Relaxed point defects in La3O4I (P4/mmm)

Each is one defect in a periodic cell, named by the atoms that it adds and removes. Nearby atoms may have rearranged, and its site needn't be the most stable one. Unless it was free, the lattice is the bulk crystal's, which may come from another functional.

One O vacancy (I8La24O31, charge +2), loosely relaxed in r2SCAN+rVV10:
63
Lattice="-8.2608 -8.2608 0 8.2608 -8.2608 0 0 -8.2608 9.6772" pbc="T T T"
O 0.002 -10.311 1.431
O 0.002 -6.195 1.433
O 0.003 -2.081 1.43
O -1.938 -12.524 1.501
O 1.946 -12.518 1.501
O -4.13 -10.327 1.467
O 4.133 -10.325 1.467
O -2.058 -8.271 1.479
O 2.061 -8.267 1.478
O -6.318 -8.133 1.501
O 6.323 -8.127 1.5
O -4.092 -6.196 1.508
O 4.094 -6.196 1.506
O -2.056 -4.119 1.48
O 2.062 -4.121 1.478
La -6.208 -10.325 2.475
La -2.052 -10.328 2.469
La 2.054 -10.325 2.472
La 6.21 -10.321 2.47
La -2.007 -6.195 2.496
La 2.009 -6.194 2.502
La -2.272 -14.457 2.583
La 2.272 -14.458 2.575
I 0.002 -16.496 4.807
I -4.156 -12.379 4.841
I 0.001 -12.412 4.806
I 4.165 -12.377 4.842
I -4.098 -8.271 4.838
I 0.001 -8.259 4.848
I 4.1 -8.27 4.838
I 0.004 -20.648 4.85
La -2.083 -18.553 7.149
La 2.091 -18.555 7.149
La 2.093 -10.359 7.148
La -2.07 -14.457 7.193
La 2.078 -14.456 7.194
La -2.085 -10.359 7.151
La -6.218 -14.459 7.263
La 6.229 -14.456 7.255
O -2.051 -20.611 8.191
O 2.06 -20.612 8.194
O -4.126 -18.587 8.2
O 0.003 -18.554 8.158
O 4.133 -18.588 8.2
O -6.201 -16.565 8.194
O 6.209 -16.562 8.191
O -2.091 -16.515 8.211
O 2.097 -16.515 8.21
O -4.16 -14.457 8.233
O 0.004 -14.457 8.175
O 4.17 -14.457 8.231
O -2.089 -12.398 8.21
O 2.098 -12.398 8.21
O 0.004 -10.359 8.156
O 0.002 -22.718 8.483
La 0.002 -20.49 9.558
La 0.002 -8.424 9.559
La -4.113 -16.53 9.659
La 0.002 -16.502 9.653
La 4.117 -16.532 9.656
La -4.108 -12.383 9.659
La 0.002 -12.411 9.652
La 4.119 -12.382 9.656

One I vacancy (I7La24O32, charge -1), loosely relaxed in r2SCAN+rVV10:
63
Lattice="-8.2608 -8.2608 0 8.2608 -8.2608 0 0 -8.2608 9.6772" pbc="T T T"
La 0.006 -8.259 0.004
O 0.004 -14.456 1.44
O -6.193 -8.261 1.445
O 6.203 -8.262 1.439
O 0.007 -2.066 1.438
O -2.06 -12.4 1.471
O 2.07 -12.395 1.469
O -4.134 -10.326 1.47
O 0.004 -10.328 1.474
O 4.143 -10.323 1.473
O -2.062 -8.26 1.473
O 2.07 -8.26 1.475
O -4.134 -6.195 1.471
O 0.005 -6.192 1.476
O 4.143 -6.197 1.472
O -2.06 -4.119 1.47
O 2.07 -4.123 1.468
La -2.034 -14.485 2.496
La 2.042 -14.48 2.496
La -6.218 -10.302 2.5
La -2.068 -10.332 2.471
La 2.074 -10.33 2.476
La 6.229 -10.299 2.499
La -2.067 -6.187 2.47
La 2.076 -6.189 2.473
I -4.121 -12.388 4.832
I 0.002 -12.363 4.833
I 4.137 -12.391 4.829
I -4.087 -8.264 4.826
I -0.001 -8.252 4.831
I 4.095 -8.265 4.834
I 0.006 -4.147 4.83
La -2.032 -18.563 7.159
La 2.039 -18.556 7.16
La -2.03 -14.481 7.168
La 2.041 -14.481 7.168
La -6.185 -14.446 7.189
La 6.195 -14.446 7.193
La -2.067 -10.333 7.184
La 2.076 -10.333 7.187
O 0.006 -22.716 8.189
O -2.058 -20.643 8.193
O 2.07 -20.639 8.193
O -4.117 -18.586 8.192
O 0.003 -18.585 8.224
O 4.125 -18.584 8.191
O -6.187 -16.521 8.189
O -2.06 -16.524 8.219
O 2.068 -16.521 8.224
O 6.2 -16.522 8.188
O -4.118 -14.457 8.193
O 0.004 -14.457 8.225
O 4.126 -14.459 8.191
O -2.061 -12.396 8.192
O 2.07 -12.399 8.194
O 0.004 -10.328 8.188
La 0.004 -20.653 9.669
La -4.125 -16.522 9.672
La 4.134 -16.519 9.672
La -4.125 -12.39 9.672
La 0.004 -12.393 9.668
La 4.137 -12.394 9.669
La 0.005 -8.26 9.661

One La vacancy (I8La23O32, charge -3), loosely relaxed in r2SCAN+rVV10:
63
Lattice="-8.2608 -8.2608 0 8.2608 -8.2608 0 0 -8.2608 9.6772" pbc="T T T"
La 0.049 -16.473 0.048
La -4.118 -12.379 0.046
La 0.049 -12.441 0.05
La 4.081 -12.441 0.05
La -0.012 -8.27 0.047
La 4.142 -8.27 0.047
La -4.174 -8.208 0.049
La -0.012 -4.119 0.045
O -0.228 -14.457 1.255
O 2.065 -12.165 1.253
O -6.195 -8.488 1.252
O -3.914 -6.194 1.251
O -2.085 -12.365 1.508
O -4.103 -10.346 1.507
O -0.03 -10.306 1.508
O 4.159 -10.304 1.508
O -2.046 -8.294 1.508
O 2.065 -8.265 1.49
O 6.175 -8.288 1.508
O -0.002 -6.194 1.491
O 4.138 -6.194 1.489
O -2.046 -4.095 1.504
O 2.065 -4.124 1.489
O -0.029 -2.083 1.507
La -1.984 -14.457 2.488
La 2.063 -10.409 2.48
La -2.067 -10.329 2.518
La 6.194 -10.324 2.521
La -6.196 -10.243 2.484
La -2.152 -6.194 2.458
La 2.067 -6.194 2.469
I -4.14 -16.509 4.843
I -8.243 -12.404 4.848
I -4.14 -12.403 4.844
I 0.007 -8.24 4.846
I -0.037 -16.544 4.872
I -0.018 -12.363 4.872
I 4.156 -12.36 4.877
I -4.094 -8.289 4.874
La -6.194 -14.455 7.109
La -2.062 -18.589 7.241
La 2.068 -18.578 7.208
La -2.058 -14.456 7.215
La 2.067 -14.456 7.205
La 6.191 -14.456 7.205
La -2.063 -10.323 7.239
La 2.069 -10.331 7.206
O 0.011 -22.717 8.1
O 2.067 -20.66 8.096
O -6.193 -16.51 8.099
O -4.142 -14.455 8.097
O -2.075 -20.66 8.225
O -4.135 -18.598 8.223
O 0.009 -18.575 8.225
O 4.126 -18.574 8.225
O -2.051 -16.517 8.221
O 2.066 -16.508 8.23
O 6.185 -16.513 8.225
O 0.014 -14.456 8.229
O 4.12 -14.456 8.227
O -2.053 -12.394 8.221
O 2.067 -12.402 8.228
O 0.008 -10.337 8.222

One interstitial O atom (I8La24O33, charge -2), relaxed in r2SCAN+rVV10:
65
Lattice="-8.2608 -8.2608 0 8.2608 -8.2608 0 0 -8.2608 9.6772" pbc="T T T"
La 0.013 -16.52 0.021
La 0.013 -12.415 0.02
La 4.118 -12.415 0.02
La -4.143 -8.26 0.022
O -0.045 -14.468 1.476
O -2.074 -12.406 1.459
O 2.065 -12.359 1.474
O -4.134 -10.345 1.459
O 0.002 -10.33 1.459
O 4.127 -10.33 1.458
O -6.196 -8.315 1.476
O -2.057 -8.269 1.459
O 2.065 -8.267 1.453
O 6.186 -8.269 1.458
O -4.086 -6.207 1.477
O 0.004 -6.209 1.453
O 4.124 -6.208 1.453
O -2.059 -4.145 1.46
O 2.065 -4.148 1.455
O 0.001 -2.084 1.459
La -2.063 -14.468 2.48
La -6.198 -10.333 2.478
La -2.067 -10.337 2.467
La 2.064 -10.342 2.479
La 6.193 -10.337 2.468
La -2.069 -6.207 2.483
La 2.064 -6.207 2.47
La 2.064 -14.467 2.629
I -0.224 -16.763 4.833
O 2.065 -14.472 4.833
I -4.196 -12.464 4.83
I -0.226 -12.18 4.832
I 4.355 -12.175 4.835
I -3.901 -8.495 4.835
I 0.068 -8.212 4.833
I 4.067 -8.207 4.831
I 0.062 -4.208 4.831
La 2.067 -14.468 7.038
La -2.064 -18.597 7.2
La 2.068 -18.594 7.187
La -6.193 -14.468 7.198
La -2.059 -14.467 7.185
La 6.194 -14.468 7.185
La -2.062 -10.337 7.2
La 2.067 -10.342 7.191
O 0.006 -22.729 8.213
O -2.056 -20.667 8.207
O 2.066 -20.669 8.211
O -4.131 -18.59 8.21
O 0.004 -18.607 8.207
O 4.13 -18.607 8.207
O 2.066 -16.577 8.191
O -6.194 -16.527 8.214
O -2.072 -16.53 8.208
O 6.205 -16.53 8.208
O -4.134 -14.468 8.214
O -0.043 -14.468 8.192
O 4.176 -14.468 8.192
O -2.071 -12.406 8.208
O 2.066 -12.36 8.195
O 0.004 -10.33 8.21
La 0.013 -16.523 9.646
La 4.118 -16.522 9.646
La 0.012 -12.415 9.649
La 4.119 -12.414 9.647

One interstitial I atom (I9La24O32, charge +1), loosely relaxed in r2SCAN+rVV10:
65
Lattice="-8.2608 -8.2608 0 8.2608 -8.2608 0 0 -8.2608 9.6772" pbc="T T T"
La 0.002 -8.26 0
O -4.105 -10.324 1.429
O 4.104 -10.324 1.43
O -4.106 -6.196 1.43
O 4.108 -6.195 1.432
O -2.07 -4.156 1.45
O 0 -14.441 1.456
O -2.07 -12.367 1.45
O 2.071 -12.365 1.45
O 0 -10.316 1.472
O -6.193 -8.26 1.458
O -2.066 -8.26 1.46
O 2.067 -8.259 1.459
O 6.196 -8.258 1.456
O 0 -6.204 1.473
O 2.071 -4.155 1.45
O 0.001 -2.078 1.454
La -2.112 -14.429 2.405
La 2.114 -14.429 2.4
La -6.144 -10.35 2.4
La 6.147 -10.349 2.397
La -2.065 -10.309 2.466
La 2.064 -10.308 2.467
La -2.067 -6.212 2.468
La 2.067 -6.212 2.467
I 0.007 -17.984 4.834
I -4.031 -16.522 4.837
I 4.038 -16.522 4.835
I -0.008 -15.122 4.834
I -4.131 -12.389 4.834
I 4.136 -12.388 4.835
I 0.004 -11.973 4.83
I 0.001 -8.27 4.836
I 0 -4.595 4.837
La -6.191 -14.474 7.209
La 6.198 -14.474 7.204
La -2.061 -10.31 7.203
La 2.069 -10.31 7.204
La -2.114 -18.611 7.272
La 2.119 -18.609 7.274
La -2.111 -14.43 7.264
La 2.116 -14.431 7.27
O 0.002 -22.726 8.2
O -2.068 -20.677 8.221
O 2.074 -20.675 8.221
O -4.153 -18.586 8.242
O 0.003 -18.6 8.216
O 4.161 -18.585 8.241
O -6.192 -16.523 8.212
O -2.064 -16.519 8.213
O 2.069 -16.52 8.217
O 6.198 -16.522 8.212
O -4.149 -14.457 8.241
O 4.158 -14.457 8.241
O 0.003 -14.441 8.215
O -2.067 -12.367 8.221
O 2.074 -12.367 8.221
O 0.003 -10.318 8.198
La 0.002 -20.652 9.674
La -4.129 -16.521 9.674
La 4.133 -16.521 9.675
La -4.129 -12.39 9.675
La 0.002 -12.391 9.674
La 4.132 -12.393 9.674
La 0.003 -8.261 9.671

One interstitial I atom (I9La24O32, charge -1), relaxed in r2SCAN+rVV10:
65
Lattice="-8.2608 -8.2608 0 8.2608 -8.2608 0 0 -8.2608 9.6772" pbc="T T T"
La -0.011 -12.367 0.033
La -4.135 -12.37 0.055
O 2.062 -12.352 1.418
O 4.109 -10.309 1.403
O -6.211 -8.238 1.41
O -2.052 -8.239 1.433
O 6.163 -8.241 1.444
O -4.128 -6.166 1.418
O 0.006 -6.173 1.418
O -2.076 -4.107 1.361
O -0.028 -2.052 1.426
O -0.029 -14.445 1.473
O -2.074 -12.374 1.515
O -4.129 -10.289 1.49
O 0.005 -10.313 1.463
O 2.061 -8.24 1.462
O 4.112 -6.167 1.472
O 2.049 -4.123 1.452
La 2.059 -14.406 2.398
La -6.225 -10.318 2.419
La 2.075 -10.304 2.448
La 6.155 -10.332 2.394
La -2.052 -6.143 2.388
La -2.097 -14.457 2.494
La -2.049 -10.292 2.482
La 2.045 -6.182 2.467
I -1.062 -16.809 4.83
I 2.181 -16.445 4.835
I -4.384 -16.009 4.83
I -0.016 -12.64 4.831
I 4.112 -12.233 4.833
I -4.139 -12.076 4.839
I 0.47 -8.703 4.835
I -2.838 -8.002 4.835
I 0.004 -4.278 4.833
La 2.042 -18.583 7.247
La -2.094 -14.454 7.17
La -6.213 -14.445 7.197
La -2.043 -10.289 7.183
La 2.08 -10.306 7.218
La -2.102 -18.589 7.274
La 2.063 -14.409 7.273
La 6.212 -14.402 7.283
O 0.01 -22.694 8.248
O 2.051 -20.648 8.215
O -0.025 -18.576 8.24
O 4.136 -18.551 8.175
O -6.199 -16.501 8.206
O -2.095 -16.498 8.224
O 6.211 -16.499 8.235
O -4.147 -14.427 8.193
O -0.028 -14.446 8.195
O 4.134 -14.428 8.25
O -2.072 -12.372 8.15
O 2.063 -12.352 8.25
O 0.008 -10.311 8.206
O -2.074 -20.626 8.306
O -4.149 -18.569 8.264
O 2.051 -16.503 8.257
La -4.136 -12.371 9.611
La -0.013 -12.367 9.635
La -0.012 -24.761 9.674
La -4.139 -16.496 9.674
La -0.011 -16.504 9.672
La 4.122 -16.499 9.67

O in place of one I atom (I7La24O33, charge -1), loosely relaxed in r2SCAN+rVV10:
64
Lattice="-8.2608 -8.2608 0 8.2608 -8.2608 0 0 -8.2608 9.6772" pbc="T T T"
La 0.007 -12.337 0
La -4.139 -8.269 0.04
La 4.145 -8.269 0.034
La -4.159 -12.31 0.068
La 4.167 -12.306 0.065
O 0.002 -2.033 1.243
O 0.003 -14.401 1.442
O 0.003 -6.198 1.439
O -2.069 -12.358 1.471
O 2.077 -12.355 1.472
O -4.123 -10.278 1.503
O 0.003 -10.302 1.455
O 4.133 -10.276 1.504
O -6.218 -8.197 1.46
O -2.063 -8.231 1.459
O 2.071 -8.229 1.457
O 6.223 -8.197 1.454
O -4.117 -6.155 1.494
O 4.124 -6.156 1.495
O -2.014 -4.104 1.536
O 2.021 -4.103 1.539
La -2.06 -14.428 2.464
La 2.067 -14.425 2.461
La -2.097 -10.289 2.477
La 2.103 -10.285 2.476
La -2.044 -6.152 2.494
La 2.05 -6.151 2.491
La -6.431 -10.214 2.622
La 6.434 -10.214 2.62
O 0.003 -17.922 4.044
I -4.109 -12.303 4.848
I 4.123 -12.304 4.847
I -0.002 -8.518 4.823
I -4.004 -16.401 4.853
I 4.011 -16.405 4.85
I 0.004 -12.757 4.854
I 0.004 -4.529 4.921
La -2.04 -18.565 7.143
La 2.049 -18.564 7.159
La -6.173 -14.41 7.217
La -2.091 -14.422 7.228
La 2.102 -14.422 7.238
La 6.186 -14.407 7.214
La -2.076 -10.3 7.19
La 2.091 -10.301 7.187
O 0.007 -10.312 8.088
O 0.005 -22.684 8.203
O -2.062 -20.604 8.21
O 2.073 -20.608 8.21
O -4.105 -18.555 8.201
O 0.001 -18.559 8.164
O 4.119 -18.554 8.2
O -6.183 -16.499 8.19
O -2.052 -16.51 8.174
O 2.062 -16.508 8.177
O 6.195 -16.496 8.187
O 0.003 -14.445 8.181
O -2.066 -12.358 8.236
O 2.078 -12.356 8.237
O -4.124 -14.421 8.259
O 4.138 -14.419 8.257
La -8.257 -16.483 9.637
La 0.006 -16.509 9.669
La 0.007 -12.361 9.676

I in place of one O atom (I9La24O31, charge +1), loosely relaxed in r2SCAN+rVV10:
64
Lattice="-8.2608 -8.2608 0 8.2608 -8.2608 0 0 -8.2608 9.6772" pbc="T T T"
O -3.811 -6.199 1.232
O 3.813 -6.198 1.235
O -0.002 -6.198 1.329
O -0.002 -10.477 1.438
O -4.13 -10.332 1.398
O 4.13 -10.324 1.4
O -0.004 -1.921 1.438
O -1.987 -8.321 1.5
O 1.984 -8.318 1.497
O -1.987 -4.076 1.5
O 1.984 -4.083 1.493
O -2.325 -12.505 1.558
O 2.34 -12.503 1.575
O -5.927 -8.159 1.57
O 5.936 -8.152 1.564
I 0.012 -14.456 2.153
La -1.898 -6.198 2.447
La 1.897 -6.2 2.448
La -2.084 -10.402 2.469
La 2.08 -10.401 2.466
La -6.181 -10.265 2.462
La 6.176 -10.257 2.471
La -2.821 -14.46 2.642
La 2.83 -14.463 2.646
I 0 -8.219 4.85
I -0.002 -4.166 4.827
I -4.241 -12.335 4.912
I 4.236 -12.334 4.911
I -4.026 -8.326 4.911
I 4.023 -8.325 4.914
I -0.006 -16.692 5.013
I -0.005 -12.218 5.008
La -2.065 -18.578 7.141
La 2.062 -18.582 7.146
La -2.064 -10.333 7.142
La 2.058 -10.335 7.146
La -6.197 -14.457 7.209
La -2.031 -14.456 7.166
La 2.031 -14.458 7.16
La 6.198 -14.458 7.215
O -4.132 -18.588 8.123
O 4.129 -18.588 8.126
O -4.13 -14.457 8.1
O 4.127 -14.458 8.099
O -2.041 -20.63 8.216
O 2.04 -20.632 8.22
O -0.003 -18.601 8.184
O -6.221 -16.543 8.219
O -2.047 -16.536 8.177
O 2.044 -16.537 8.177
O 6.22 -16.544 8.221
O 0.001 -14.459 8.191
O -2.047 -12.376 8.178
O 2.044 -12.379 8.176
O -0.003 -10.313 8.188
O -0.001 -22.718 8.312
La -0.005 -20.566 9.53
La -0.001 -8.348 9.536
La -4.071 -16.56 9.611
La -0.001 -16.572 9.643
La 4.069 -16.557 9.612
La -4.071 -12.356 9.614
La 4.07 -12.358 9.61
La -0.002 -12.345 9.641
